Relaxed structures from a DFT study of these cases:
- tricarbonyl(trimethylenemethane)ruthenium adsorbed on a full inhibitor layer of butylphosphonic acid (bound by BuPO3H2 + OH* → PC4H10O3* + H2O; 3.4 per nm²) on amorphous TiO2 with 4.1 OH per nm²
- the reaction [C4H11O3P]* + Ru(tmm)(CO)3 → [C4H11O3P]Ru(tmm)(CO)2* + CO (Ru(tmm)(CO)3 = tricarbonyl(trimethylenemethane)ruthenium) at a full inhibitor layer of butylphosphonic acid (bound by BuPO3H2 + OH* → PC4H10O3* + H2O; 3.4 per nm²) on amorphous TiO2 with 4.1 OH per nm²
- the reaction Ru(tmm)(CO)3 → Ru(tmm)(CO)2* + CO (Ru(tmm)(CO)3 = tricarbonyl(trimethylenemethane)ruthenium) at a full inhibitor layer of butylphosphonic acid (bound by BuPO3H2 + OH* → PC4H10O3* + H2O; 3.4 per nm²) on amorphous TiO2 with 4.1 OH per nm²
- the reaction O-H* + Ru(tmm)(CO)3 → O-Ru(CO)3(tmm·H)* (Ru(tmm)(CO)3 = tricarbonyl(trimethylenemethane)ruthenium) at a full inhibitor layer of butylphosphonic acid (bound by BuPO3H2 + OH* → PC4H10O3* + H2O; 3.4 per nm²) on amorphous TiO2 with 4.1 OH per nm²
- tricarbonyl(trimethylenemethane)ruthenium adsorbed on a full inhibitor layer of butylphosphonic acid (bound by BuPO3H2 + OH* → PC4H10O3* + H2O; 3.4 per nm²), less one molecule per cell, on amorphous TiO2 with 4.1 OH per nm²
- the reaction [C4H10O3P]* + Ru(tmm)(CO)3 → [C4H10O3P]Ru(tmm)(CO)2* + CO (Ru(tmm)(CO)3 = tricarbonyl(trimethylenemethane)ruthenium) at a full inhibitor layer of butylphosphonic acid (bound by BuPO3H2 + OH* → PC4H10O3* + H2O; 3.4 per nm²), less one molecule per cell, on amorphous TiO2 with 4.1 OH per nm²
- the reaction O-H* + Ru(tmm)(CO)3 → O-Ru(CO)3(tmm·H)* (Ru(tmm)(CO)3 = tricarbonyl(trimethylenemethane)ruthenium) at a full inhibitor layer of butylphosphonic acid (bound by BuPO3H2 + OH* → PC4H10O3* + H2O; 3.4 per nm²), less one molecule per cell, on amorphous TiO2 with 4.1 OH per nm²
- the reaction Ru(tmm)(CO)3 → Ru(tmm)(CO)2* + CO (Ru(tmm)(CO)3 = tricarbonyl(trimethylenemethane)ruthenium) at a full inhibitor layer of butylphosphonic acid (bound by BuPO3H2 + OH* → PC4H10O3* + H2O; 3.4 per nm²), less one molecule per cell, on amorphous TiO2 with 4.1 OH per nm²

They can include metastable forms and reference structures, such as a clean host or a free molecule. Learned potentials proposed many of the starting structures, and made any amorphous part.

A slab (C16H42O83P4Ti36), relaxed in r2SCAN+rVV10 with the first 47 atoms held:
181
Lattice="13 0 0 -6.5 11.2583 0 0 0 30" pbc="T T F"
O 7.145 3.862 6
O -3.152 5.491 6.403
O 4.19 3.112 6.476
O 3.922 0.177 6.751
Ti 8.773 4.061 6.781
O -2.293 8.465 6.923
O 9.6 2.466 7.042
Ti 5.65 3.967 7.07
Ti -2.344 6.75 7.475
Ti 3.905 1.723 7.724
O 5.365 5.664 7.66
Ti -2.189 10.043 7.885
O -0.652 6.258 7.987
Ti 9.406 1.253 8.396
O 8.118 4.448 8.43
O 4.618 8.38 8.356
O 4.009 11.092 8.418
O 5.609 2.754 8.466
O 7.615 0.843 8.588
O 2.293 1.978 8.579
O -0.467 9.516 8.633
O -3.709 9.711 8.83
Ti 5.281 6.845 9.042
O 4.681 0.531 9.054
O -3.212 6.684 9.059
O 7.301 7.459 9.077
O 1.489 4.777 9.332
O 6.505 10.214 9.357
Ti 4.756 9.804 9.48
Ti 6.247 1.338 9.596
Ti 8.244 5.801 9.605
Ti 0.101 5.889 9.558
Ti -5.105 9.102 9.731
O 9.809 2.031 9.945
O 3.756 6.204 9.909
Ti 1.299 1.832 10.098
Ti 0.307 9.35 10.187
O 2.165 9.78 10.227
O -0.526 1.768 10.281
O 6.402 5.481 10.282
O 0.693 7.411 10.531
Ti 2.87 4.807 10.566
O -1.097 5.112 10.661
O 4.293 3.589 10.766
O 5.373 8.192 10.752
O -0.17 11.157 10.923
O 1.778 0.325 10.963
O 6.777 2.573 11.093
O 8.882 5.021 11.148
Ti 10.991 1.418 11.197
O 1.818 3.087 11.33
O -1.359 8.97 11.338
O 4.382 10.728 11.256
Ti 5.802 4.264 11.443
O -4.471 8.792 11.449
Ti -2.461 4.948 11.809
Ti 2.687 10.104 11.942
O 10.675 3.059 12.145
O 1.976 5.528 12.101
O 8.797 0.694 12.172
O 4.688 5.618 12.31
Ti 1.521 7.304 12.287
O 3.134 8.156 12.345
Ti -2.903 8.583 12.27
Ti 5.105 7.543 12.393
O 0.947 9.321 12.416
O -2.51 6.778 12.454
Ti 7.454 1.777 12.657
Ti -0.72 10.335 12.721
Ti 2.187 0.093 12.752
O -2.679 10.511 12.823
O 6.84 7.048 12.953
O 11.928 1.198 13.085
Ti 1.925 3.403 13.2
O 6.257 3.941 13.367
O 5.532 9.088 13.407
O 6.265 0.701 13.486
O 2.292 1.666 13.573
O -2.109 4.823 13.736
O -5.516 10.427 13.72
Ti -1.428 3.032 13.828
O 0.417 6.83 13.797
O 0.304 3.667 13.873
H 0.272 5.876 13.934
O -3.754 8.214 14.013
Ti 7.336 8.438 13.978
Ti 5.359 10.869 14.022
O 8.287 2.607 14.108
Ti 4.758 5.043 14.138
O 3.558 10.601 14.141
O -0.894 9.218 14.221
O 3.237 4.118 14.252
Ti -2.96 6.455 14.346
O 4.44 6.836 14.457
O 8.556 5.556 14.931
H 7.169 0.296 14.989
Ti 7.409 4.199 15.049
O 1.609 8.707 15.209
O 10.678 2.536 15.273
Ti -0.159 8.055 15.39
O -1.781 6.979 15.548
O 7.931 0.3 15.601
O 6.788 7.998 15.637
O 5.874 4.983 15.668
O 12.316 0.092 15.766
Ti 9.021 1.893 15.752
Ti 2.714 9.924 15.826
Ti 5.117 7.428 16.083
O 4.233 8.963 16.225
H 3.323 1.171 16.31
O 8.056 3.18 16.505
O -0.11 4.043 16.713
O 0.65 6.393 16.7
O 10.082 0.496 16.808
H 4.027 3.597 16.833
H 2.248 6.352 16.761
O 3.251 6.293 16.869
H 1.751 1.611 16.972
H -1.936 6.306 17.038
P 11.634 0.558 17.104
H -0.516 3.144 17.083
O -0.338 8.922 17.078
C 2.738 1.22 17.233
H 2.46 3.875 17.531
P -0.119 5.354 17.525
H 2.607 0.201 17.601
O -0.925 1.901 17.575
O 1.977 9.774 17.651
C 3.477 3.555 17.775
O -1.583 5.829 17.831
O 5.272 6.871 17.941
H 5.475 9.623 18.018
P 0.627 9.349 18.206
H -2.611 9.862 18.209
H 6.036 0.142 18.264
C 3.416 2.115 18.265
P 3.905 6.266 18.341
C 5.542 10.642 18.391
H 4.429 1.757 18.48
H 6.593 10.845 18.624
H 5.198 4.333 18.846
C 4.123 4.522 18.777
H 0.577 2.926 19.146
H -2.078 8.452 19.083
C -0.172 10.7 19.054
H 2.868 2.077 19.215
C 0.523 5.083 19.176
H 1.603 5.214 19.169
C -2.443 9.474 19.218
O 3.099 7.017 19.34
H 1.755 7.771 19.254
O 0.836 8.216 19.252
H 3.628 10.611 19.366
H -4.508 8.849 19.488
C 4.669 10.811 19.636
H 0.598 11.194 19.654
H -0.922 3.573 19.754
C 0.162 3.722 19.77
H 3.702 4.387 19.777
H 0.129 5.901 19.784
C -1.378 10.314 19.921
H 11.218 0.59 19.988
C -3.752 9.453 19.994
H -4.152 10.465 20.109
H -1.833 11.245 20.277
H 5.099 8.84 20.359
H -1.023 9.782 20.809
C 5.09 9.862 20.751
H -3.611 9.04 20.996
H 0.832 1.403 21.127
H 6.118 10.091 21.056
C 0.682 3.565 21.194
H 1.762 3.748 21.206
H 3.138 9.672 21.66
H -0.69 1.994 21.788
C 0.386 2.18 21.754
H 0.237 4.333 21.836
C 4.157 9.94 21.95
H 4.132 10.951 22.366
H 4.463 9.258 22.744
H 0.779 2.061 22.765

A slab (C23H48O86P4RuTi36), relaxed in r2SCAN+rVV10 with the first 47 atoms held:
198
Lattice="13 0 0 -6.5 11.2583 0 0 0 32.5" pbc="T T F"
O 7.145 3.862 6
O -3.152 5.491 6.403
O 4.19 3.112 6.476
O 3.922 0.177 6.751
Ti 8.773 4.061 6.781
O -2.293 8.465 6.923
O 9.6 2.466 7.042
Ti 5.65 3.967 7.07
Ti -2.344 6.75 7.476
Ti 3.905 1.723 7.724
O 5.365 5.664 7.66
Ti -2.189 10.043 7.885
O -0.652 6.258 7.987
Ti 9.406 1.253 8.396
O 8.118 4.448 8.43
O 4.618 8.38 8.356
O 4.009 11.092 8.418
O 5.609 2.754 8.466
O 7.615 0.843 8.588
O 2.293 1.978 8.579
O -0.467 9.516 8.633
O -3.709 9.711 8.83
Ti 5.281 6.845 9.042
O 4.681 0.531 9.054
O -3.212 6.684 9.059
O 7.301 7.459 9.077
O 1.489 4.777 9.332
O 6.505 10.214 9.358
Ti 4.756 9.804 9.48
Ti 6.247 1.338 9.596
Ti 8.244 5.801 9.605
Ti 0.101 5.889 9.558
Ti -5.105 9.102 9.731
O 9.809 2.031 9.945
O 3.756 6.204 9.909
Ti 1.299 1.832 10.098
Ti 0.307 9.35 10.187
O 2.165 9.78 10.227
O -0.526 1.768 10.281
O 6.402 5.481 10.282
O 0.693 7.411 10.531
Ti 2.87 4.807 10.566
O -1.097 5.112 10.661
O 4.293 3.589 10.766
O 5.373 8.192 10.752
O -0.17 11.157 10.923
O 1.778 0.325 10.963
O 6.788 2.563 11.116
Ti 10.987 1.433 11.207
O 8.883 5.037 11.155
O 1.817 3.084 11.331
O -1.349 8.97 11.345
O 4.386 10.738 11.273
Ti 5.812 4.245 11.429
O -4.445 8.772 11.438
Ti -2.459 4.96 11.817
Ti 2.68 10.115 11.952
O 1.96 5.532 12.09
O 8.799 0.722 12.193
O 10.652 3.072 12.156
O 4.675 5.591 12.278
Ti 1.522 7.306 12.283
O 3.128 8.16 12.314
Ti -2.885 8.585 12.281
Ti 5.095 7.514 12.374
O 0.949 9.332 12.427
O -2.485 6.783 12.48
Ti 2.193 0.092 12.746
Ti 7.483 1.818 12.715
Ti -0.707 10.353 12.724
O -2.666 10.521 12.823
O 6.835 7.018 12.931
O 11.882 1.222 13.106
Ti 1.875 3.384 13.198
O 6.246 3.928 13.374
O 5.528 9.056 13.37
O 6.303 0.709 13.505
O 2.239 1.658 13.597
O -5.521 10.397 13.646
O -2.142 4.821 13.749
O 0.438 6.845 13.815
Ti -1.474 3.037 13.862
O 0.253 3.669 13.872
Ti 7.332 8.416 13.947
Ti 5.325 10.826 13.944
H 0.283 5.894 13.957
O -3.757 8.208 14.02
Ti 4.711 5.047 14.098
O 3.533 10.547 14.102
O 8.285 2.627 14.216
O 3.195 4.114 14.216
O -0.901 9.228 14.229
Ti -2.964 6.46 14.37
O 4.392 6.845 14.373
O 8.544 5.538 14.93
H 7.228 0.378 15.049
Ti 7.345 4.233 15.053
O 1.593 8.746 15.232
O 10.642 2.613 15.362
Ti -0.159 8.068 15.392
O 5.81 5.064 15.632
O -1.753 6.957 15.551
O 6.757 7.982 15.593
O 7.996 0.37 15.654
O 5.856 11.176 15.68
Ti 2.728 9.934 15.845
Ti 9.019 1.975 15.904
Ti 5.095 7.38 16.023
O 4.194 8.913 16.221
H 3.163 3.801 16.474
O 7.848 3.22 16.59
H 2.947 1.454 16.711
O -0.112 4.012 16.731
O 0.705 6.337 16.694
H 2.211 6.299 16.658
O 3.234 6.265 16.732
O 10.199 0.48 16.775
P 11.765 0.441 17.034
H -0.378 3.049 17.069
H -1.848 6.345 17.08
O -0.316 8.868 17.121
H 4.601 1.847 17.153
O -0.613 1.731 17.446
C 3.555 1.948 17.475
C 3.173 3.426 17.495
P -0.053 5.314 17.549
O 8.886 7.029 17.588
O 1.954 9.845 17.674
O 5.258 6.755 17.838
H 2.146 3.501 17.857
O -1.489 5.862 17.868
C 8.629 5.943 17.874
H 5.147 4.075 18.035
H 5.359 9.512 18.012
H 10.015 2.038 18.218
P 3.908 6.07 18.176
P 0.669 9.26 18.249
C 4.118 4.28 18.347
C 5.583 10.522 18.344
H -2.075 3.606 18.44
H 6.661 10.582 18.533
Ru 8.181 4.271 18.625
H -0.658 11.163 18.62
H 3.529 0.18 18.734
C 10.048 3.027 18.652
H -2.705 9.356 18.741
C 3.346 1.252 18.812
H 1.904 7.595 19.148
H 2.315 1.382 19.153
C 0.587 5.058 19.207
H 1.666 5.166 19.182
H -1.769 7.979 19.248
O 0.995 8.07 19.188
O 3.131 6.723 19.265
C -0.192 10.431 19.286
H 8.041 1.524 19.426
H 0.645 2.904 19.435
H 4.049 4.037 19.409
H 3.716 10.856 19.361
C 6.749 5.023 19.544
H 4.009 1.646 19.587
C -2.254 8.885 19.62
C 4.783 10.845 19.609
H 0.231 5.928 19.765
C 9.363 3.161 19.893
H -0.865 3.616 19.933
C 0.212 3.77 19.944
H 0.578 10.953 19.859
H 11.536 0.59 19.97
C 8.13 2.455 19.976
H -4.069 7.826 20.175
C -1.215 9.809 20.249
H -2.78 5.128 20.254
H 4.821 8.814 20.308
C 9.347 4.504 20.415
O 6.045 5.458 20.352
C -3.34 8.506 20.619
C 5.027 9.814 20.704
H -1.725 10.634 20.757
H 7.504 2.566 20.852
H -0.673 9.257 21.023
H -3.88 9.391 20.97
H 6.087 9.824 20.983
H 2.696 3.111 21.102
H 2.563 4.873 21.192
H 8.781 4.714 21.314
C 0.669 3.81 21.403
H -2.912 8.014 21.496
C 2.175 3.935 21.595
H 3.101 10.016 21.668
H 0.313 2.898 21.892
H 0.164 4.643 21.907
C 4.162 10.069 21.929
H 4.35 11.061 22.348
H 2.436 3.903 22.654
H 4.349 9.332 22.711
C 7.458 6.805 22.798
O 6.817 7.73 22.772

A slab (C22H48O85P4RuTi36), relaxed in r2SCAN+rVV10 with the first 47 atoms held:
196
Lattice="13 0 0 -6.5 11.2583 0 0 0 32.5" pbc="T T F"
O 7.145 3.862 6
O -3.152 5.491 6.403
O 4.19 3.112 6.476
O 3.922 0.177 6.751
Ti 8.773 4.061 6.781
O -2.293 8.465 6.923
O 9.6 2.466 7.042
Ti 5.65 3.967 7.07
Ti -2.344 6.75 7.476
Ti 3.905 1.723 7.724
O 5.365 5.664 7.66
Ti -2.189 10.043 7.885
O -0.652 6.258 7.987
Ti 9.406 1.253 8.396
O 8.118 4.448 8.43
O 4.618 8.38 8.356
O 4.009 11.092 8.418
O 5.609 2.754 8.466
O 7.615 0.843 8.588
O 2.293 1.978 8.579
O -0.467 9.516 8.633
O -3.709 9.711 8.83
Ti 5.281 6.845 9.042
O 4.681 0.531 9.054
O -3.212 6.684 9.059
O 7.301 7.459 9.077
O 1.489 4.777 9.332
O 6.505 10.214 9.358
Ti 4.756 9.804 9.48
Ti 6.247 1.338 9.596
Ti 8.244 5.801 9.605
Ti 0.101 5.889 9.558
Ti -5.105 9.102 9.731
O 9.809 2.031 9.945
O 3.756 6.204 9.909
Ti 1.299 1.832 10.098
Ti 0.307 9.35 10.187
O 2.165 9.78 10.227
O -0.526 1.768 10.281
O 6.402 5.481 10.282
O 0.693 7.411 10.531
Ti 2.87 4.807 10.566
O -1.097 5.112 10.661
O 4.293 3.589 10.766
O 5.373 8.192 10.752
O -0.17 11.157 10.923
O 1.778 0.325 10.963
O 6.787 2.562 11.116
Ti 10.988 1.434 11.207
O 8.884 5.037 11.154
O 1.817 3.084 11.332
O -1.349 8.97 11.345
O 4.385 10.739 11.272
Ti 5.813 4.245 11.429
O -4.445 8.774 11.438
Ti -2.459 4.96 11.818
Ti 2.68 10.116 11.952
O 1.961 5.533 12.09
O 8.799 0.722 12.192
O 10.652 3.072 12.157
O 4.675 5.591 12.277
Ti 1.521 7.306 12.284
O 3.128 8.16 12.315
Ti -2.886 8.585 12.281
Ti 5.095 7.514 12.374
O 0.949 9.333 12.427
O -2.486 6.783 12.48
Ti 2.193 0.091 12.746
Ti 7.483 1.817 12.715
Ti -0.707 10.354 12.723
O -2.666 10.521 12.825
O 6.835 7.019 12.931
O 11.882 1.221 13.107
Ti 1.876 3.383 13.199
O 6.248 3.929 13.373
O 5.528 9.057 13.37
O 6.303 0.709 13.504
O 2.24 1.657 13.598
O -5.522 10.399 13.648
O -2.141 4.821 13.75
O 0.437 6.845 13.815
Ti -1.473 3.038 13.864
O 0.255 3.668 13.874
Ti 7.332 8.417 13.947
Ti 5.325 10.827 13.946
H 0.282 5.895 13.956
O -3.757 8.209 14.02
Ti 4.713 5.046 14.097
O 3.532 10.55 14.101
O 8.285 2.625 14.218
O 3.198 4.112 14.216
O -0.901 9.228 14.23
Ti -2.965 6.46 14.371
O 4.394 6.843 14.373
O 8.544 5.537 14.931
H 7.226 0.377 15.055
Ti 7.346 4.232 15.055
O 1.593 8.746 15.228
O 10.643 2.614 15.363
Ti -0.161 8.069 15.392
O 5.811 5.06 15.632
O -1.754 6.958 15.552
O 6.759 7.981 15.592
O 7.993 0.368 15.66
O 5.853 11.177 15.683
Ti 2.727 9.935 15.842
Ti 9.018 1.974 15.907
Ti 5.094 7.384 16.021
O 4.198 8.918 16.214
H 3.127 3.821 16.47
O 7.85 3.218 16.592
H 2.915 1.461 16.712
O -0.115 4.008 16.732
O 0.703 6.332 16.691
H 2.208 6.303 16.657
O 3.231 6.279 16.732
O 10.196 0.482 16.777
P 11.762 0.44 17.038
H 4.584 1.872 17.077
H -0.382 3.047 17.072
H -1.849 6.343 17.081
O -0.311 8.868 17.121
C 3.554 1.962 17.447
O -0.615 1.729 17.452
C 3.158 3.436 17.487
P -0.054 5.311 17.549
O 8.883 7.022 17.592
O 1.965 9.831 17.675
O 5.258 6.759 17.836
H 2.139 3.498 17.871
O -1.489 5.86 17.869
C 8.629 5.936 17.878
H 5.139 4.08 18.009
H 5.332 9.513 18.016
H 10.027 2.038 18.231
P 3.907 6.074 18.174
C 4.114 4.284 18.332
P 0.678 9.252 18.25
C 5.573 10.519 18.347
H -2.074 3.611 18.462
H 6.652 10.563 18.53
Ru 8.177 4.262 18.624
H -0.626 11.167 18.629
H 3.599 0.197 18.709
C 10.049 3.028 18.664
H -2.686 9.369 18.737
C 3.418 1.268 18.794
H 1.908 7.585 19.149
H 2.406 1.397 19.191
C 0.588 5.056 19.206
H 1.667 5.171 19.18
O 0.997 8.058 19.186
O 3.135 6.723 19.268
H -1.77 7.984 19.259
C -0.17 10.426 19.292
H 8.045 1.514 19.419
H 0.653 2.901 19.433
H 4.054 4.036 19.393
H 3.718 10.906 19.37
H 4.121 1.668 19.531
C 6.735 5.006 19.537
C -2.247 8.898 19.622
C 4.784 10.853 19.616
H 0.228 5.924 19.765
C 9.353 3.157 19.9
H -0.856 3.612 19.94
C 0.221 3.766 19.944
H 0.607 10.937 19.867
H 11.572 0.582 19.992
C 8.124 2.444 19.971
H -4.084 7.874 20.175
H -2.802 5.126 20.277
O 6.033 5.435 20.349
H 4.73 8.813 20.286
C -1.2 9.813 20.253
C 9.326 4.499 20.423
C -3.344 8.543 20.617
C 4.986 9.795 20.696
H 7.488 2.547 20.842
H -1.704 10.642 20.761
H -0.664 9.256 21.026
H -3.866 9.44 20.961
H 6.047 9.75 20.968
H 2.709 3.098 21.096
H 2.586 4.861 21.18
H 8.746 4.702 21.316
C 0.686 3.809 21.401
H -2.928 8.048 21.499
C 2.193 3.927 21.587
H 3.077 10.077 21.676
H 0.328 2.901 21.896
H 0.188 4.647 21.903
C 4.141 10.074 21.93
H 4.379 11.049 22.363
H 2.458 3.898 22.645
H 4.294 9.317 22.7

A slab (C22H48O85P4RuTi36), relaxed in r2SCAN+rVV10 with the first 47 atoms held:
196
Lattice="13 0 0 -6.5 11.2583 0 0 0 32.5" pbc="T T F"
O 7.145 3.862 6
O -3.152 5.491 6.403
O 4.19 3.112 6.476
O 3.922 0.177 6.751
Ti 8.773 4.061 6.781
O -2.293 8.465 6.923
O 9.6 2.466 7.042
Ti 5.65 3.967 7.07
Ti -2.344 6.75 7.476
Ti 3.905 1.723 7.724
O 5.365 5.664 7.66
Ti -2.189 10.043 7.885
O -0.652 6.258 7.987
Ti 9.406 1.253 8.396
O 8.118 4.448 8.43
O 4.618 8.38 8.356
O 4.009 11.092 8.418
O 5.609 2.754 8.466
O 7.615 0.843 8.588
O 2.293 1.978 8.579
O -0.467 9.516 8.633
O -3.709 9.711 8.83
Ti 5.281 6.845 9.042
O 4.681 0.531 9.054
O -3.212 6.684 9.059
O 7.301 7.459 9.077
O 1.489 4.777 9.332
O 6.505 10.214 9.358
Ti 4.756 9.804 9.48
Ti 6.247 1.338 9.596
Ti 8.244 5.801 9.605
Ti 0.101 5.889 9.558
Ti -5.105 9.102 9.731
O 9.809 2.031 9.945
O 3.756 6.204 9.909
Ti 1.299 1.832 10.098
Ti 0.307 9.35 10.187
O 2.165 9.78 10.227
O -0.526 1.768 10.281
O 6.402 5.481 10.282
O 0.693 7.411 10.531
Ti 2.87 4.807 10.566
O -1.097 5.112 10.661
O 4.293 3.589 10.766
O 5.373 8.192 10.752
O -0.17 11.157 10.923
O 1.778 0.325 10.963
O 6.781 2.573 11.094
Ti 10.99 1.417 11.198
O 8.883 5.027 11.15
O 1.827 3.086 11.322
O -1.36 8.973 11.34
O 4.382 10.727 11.254
Ti 5.803 4.261 11.44
O -4.468 8.797 11.449
Ti -2.459 4.953 11.813
Ti 2.69 10.099 11.94
O 10.671 3.06 12.144
O 1.979 5.529 12.1
O 8.805 0.688 12.18
O 4.693 5.623 12.306
Ti 1.521 7.306 12.289
O 3.136 8.159 12.344
Ti -2.903 8.587 12.274
Ti 5.11 7.549 12.396
O 0.948 9.321 12.418
O -2.504 6.784 12.459
Ti 7.457 1.768 12.655
Ti -0.718 10.335 12.726
Ti 2.184 0.092 12.755
O -2.681 10.514 12.826
O 6.845 7.056 12.959
O 11.914 1.193 13.098
Ti 1.921 3.403 13.188
O 6.243 3.938 13.369
O 5.539 9.096 13.409
O 6.264 0.702 13.484
O 2.281 1.667 13.575
O -2.113 4.822 13.74
O -5.512 10.428 13.739
Ti -1.436 3.032 13.826
O 0.291 3.675 13.82
O 0.42 6.842 13.797
H 0.252 5.89 13.916
O -3.758 8.218 14.019
Ti 7.334 8.441 13.994
Ti 5.356 10.868 14.044
O 8.288 2.607 14.102
Ti 4.751 5.049 14.128
O 3.236 4.115 14.239
O -0.893 9.229 14.229
O 3.56 10.582 14.169
Ti -2.95 6.463 14.351
O 4.446 6.857 14.435
O 8.555 5.546 14.908
H 7.158 0.293 15.02
Ti 7.406 4.203 15.03
O 1.602 8.693 15.233
O 10.678 2.543 15.286
Ti -0.199 8.045 15.408
O -1.764 6.985 15.528
O 7.938 0.293 15.607
H 4.194 1.846 15.565
O 5.881 5.031 15.648
O 6.771 8.002 15.658
O 12.287 0.056 15.799
Ti 9.022 1.894 15.752
Ti 2.701 9.901 15.836
Ti 5.112 7.393 16.077
O 4.2 8.901 16.267
H 4.949 0.476 16.38
C 4.669 1.527 16.497
O 8.059 3.193 16.494
H 5.594 2.096 16.626
O 0.11 3.906 16.588
H 2.18 6.17 16.619
O 3.179 6.024 16.682
O 0.574 6.349 16.682
O 10.068 0.517 16.841
H 2.758 3.47 16.916
H -0.313 3.028 16.982
H -2.404 5.237 17.046
P 11.618 0.555 17.138
O -0.363 8.98 17.085
P -0.064 5.18 17.446
H 2.848 1.065 17.53
O -0.887 1.89 17.582
H 5.196 4.024 17.622
H 8.451 5.635 17.559
C 3.719 1.711 17.676
H 8.536 7.388 17.724
O 1.973 9.761 17.68
H -5.54 10.084 17.713
C 3.211 3.142 17.856
C -1.775 5.273 17.935
O 5.101 6.724 17.925
H 7.204 1.026 18.132
P 3.857 5.845 18.116
P 0.616 9.348 18.22
C 4.32 4.123 18.267
C 8.393 6.454 18.278
H -2.023 7.376 18.327
H 5.045 9.678 18.262
C 5.507 10.648 18.441
H -1.914 4.315 18.456
H 4.195 1.38 18.605
H 2.418 3.151 18.607
C -5.973 10.547 18.607
H 0.94 0.3 18.673
H 7.383 6.456 18.683
O 0.64 4.976 18.833
H 9.138 2.526 18.908
C -2.139 6.429 18.864
H -1.193 10.699 18.86
H 1.48 5.465 19.021
H 1.625 7.595 19.073
C 7.033 0.733 19.172
O 2.866 6.317 19.17
O 0.811 8.136 19.2
H -3.517 9.396 19.176
C -0.163 10.624 19.217
H 4.65 3.951 19.295
H 5.056 11.074 19.344
C -3.57 6.305 19.379
H 9.05 0.077 19.523
H 6.34 1.473 19.586
H -1.437 6.446 19.701
H 7.119 8.723 19.759
C -5.548 9.763 19.843
C 8.343 0.794 19.95
C 8.948 2.192 19.932
H 9.304 5.339 19.88
C -4.038 9.826 20.037
H -3.739 7.064 20.145
H -3.708 10.863 20.145
H -0.205 10.251 20.244
H 8.272 2.918 20.39
H 9.895 2.227 20.473
H 6.952 10.182 20.724
H 2.891 8.969 20.879
H -3.72 9.28 20.927
H 8.162 0.481 20.984
O 6.591 6.015 21.109
C 5.439 6.091 21.095
Ru 3.583 6.239 21.339
H 0.984 7.449 21.481
C 3.293 4.401 21.611
C 3.482 8.469 21.64
O 3.132 3.284 21.848
H 4.428 8.931 21.892
C 1.639 6.988 22.211
C 2.82 7.672 22.619
H 1.178 6.294 22.902
C 3.718 6.849 23.396
H 4.682 7.259 23.675
H 3.291 6.15 24.106
